Relaxed point defects in SrO3H4 (Pmc21)

Each is one defect in a periodic cell, named by the atoms that it adds and removes. Nearby atoms may have rearranged, and its site needn't be the most stable one. Unless it was free, the lattice is the bulk crystal's, which may come from another functional.

One H vacancy (H63O48Sr16, net moment 1 μB), relaxed in r2SCAN+rVV10:
127
Lattice="7.2925 -6.1167 -6.5783 0 12.2334 0 14.585 0 0" pbc="T T T"
Sr 7.293 -5.275 -6.55
Sr 10.938 -5.275 -6.55
Sr 14.586 -5.278 -6.549
Sr 18.231 -5.278 -6.549
O 9.116 -3.376 -6.462
O 12.77 -3.367 -6.475
O 16.408 -3.372 -6.476
O 20.046 -3.367 -6.475
Sr 7.297 0.831 -6.542
Sr 10.934 0.831 -6.542
Sr 14.57 0.857 -6.547
Sr 18.246 0.857 -6.547
O 9.116 2.734 -6.474
O 12.749 2.743 -6.463
O 16.408 2.732 -6.499
O 20.067 2.743 -6.463
H 9.116 -1.226 -5.571
H 12.761 -1.208 -5.572
H 16.408 -1.198 -5.58
H 20.055 -1.208 -5.572
H 9.116 4.903 -5.589
H 12.77 4.91 -5.584
H 16.408 4.909 -5.579
H 20.046 4.91 -5.584
H 9.116 -3.223 -5.508
H 12.775 -3.203 -5.523
H 16.408 -3.205 -5.525
H 20.041 -3.203 -5.523
H 9.116 2.907 -5.524
H 12.741 2.91 -5.512
H 16.408 2.893 -5.546
H 20.076 2.91 -5.512
O 9.116 -0.373 -5.119
O 12.76 -0.353 -5.124
O 20.057 -0.353 -5.124
O 16.408 -0.339 -5.14
O 9.116 5.756 -5.137
O 12.765 5.763 -5.132
O 16.408 5.761 -5.126
O 20.051 5.763 -5.132
O 7.3 1.758 -4.061
O 10.931 1.758 -4.061
O 14.586 1.774 -4.072
O 18.23 1.774 -4.072
O 7.305 7.857 -4.057
O 10.926 7.857 -4.057
O 14.584 7.882 -4.071
O 18.232 7.882 -4.071
H 4.408 2.342 -3.758
H 6.536 2.325 -3.751
H 8.059 2.333 -3.751
H 10.172 2.333 -3.751
H 11.696 2.325 -3.751
H 13.823 2.342 -3.758
H 15.349 2.341 -3.754
H 17.467 2.341 -3.754
H 6.549 8.435 -3.751
H 11.683 8.435 -3.751
H 4.41 8.452 -3.757
H 13.821 8.452 -3.757
H 15.347 8.453 -3.762
H 17.47 8.453 -3.762
H 8.078 8.41 -3.73
H 10.153 8.41 -3.73
Sr 3.649 -0.768 -3.263
Sr 14.583 -0.768 -3.263
Sr 3.644 5.343 -3.259
Sr 7.282 5.342 -3.279
Sr 10.949 5.342 -3.279
Sr 14.587 5.343 -3.259
O 5.47 -2.681 -3.192
O 9.116 -2.699 -3.173
O 12.761 -2.681 -3.192
O 16.408 -2.666 -3.202
Sr 7.301 -0.796 -3.249
Sr 10.93 -0.796 -3.249
O 5.471 3.44 -3.19
O 12.76 3.44 -3.19
O 16.408 3.443 -3.183
O 9.116 3.454 -3.185
H 5.475 1.268 -2.292
H 9.116 1.266 -2.284
H 12.756 1.268 -2.292
H 16.408 1.278 -2.289
H 5.464 7.387 -2.288
H 12.768 7.387 -2.288
H 16.408 7.391 -2.281
H 9.116 9.234 -2.255
H 16.408 9.403 -2.251
H 5.47 3.274 -2.238
H 9.116 3.281 -2.235
H 12.762 3.274 -2.238
H 16.408 3.28 -2.231
H 5.465 9.391 -2.24
H 12.766 9.391 -2.24
O 5.469 0.418 -1.836
O 9.116 0.414 -1.83
O 12.762 0.418 -1.836
O 16.408 0.423 -1.84
O 5.465 6.535 -1.835
O 9.116 6.45 -1.798
O 12.767 6.535 -1.835
O 16.408 6.535 -1.835
O 3.644 4.409 -0.782
O 7.305 4.425 -0.786
O 10.926 4.425 -0.786
O 14.587 4.409 -0.782
O 3.642 10.53 -0.788
O 7.283 10.532 -0.775
O 10.948 10.532 -0.775
O 14.589 10.53 -0.788
H 0.763 3.842 -0.459
H 2.883 3.842 -0.459
H 4.41 3.845 -0.465
H 8.06 3.847 -0.467
H 10.171 3.847 -0.467
H 13.821 3.845 -0.465
H 6.536 3.864 -0.473
H 11.695 3.864 -0.473
H 0.765 9.961 -0.473
H 2.881 9.961 -0.473
H 4.404 9.963 -0.468
H 6.525 9.963 -0.453
H 8.053 9.962 -0.486
H 10.178 9.962 -0.486
H 11.706 9.963 -0.453
H 13.827 9.963 -0.468
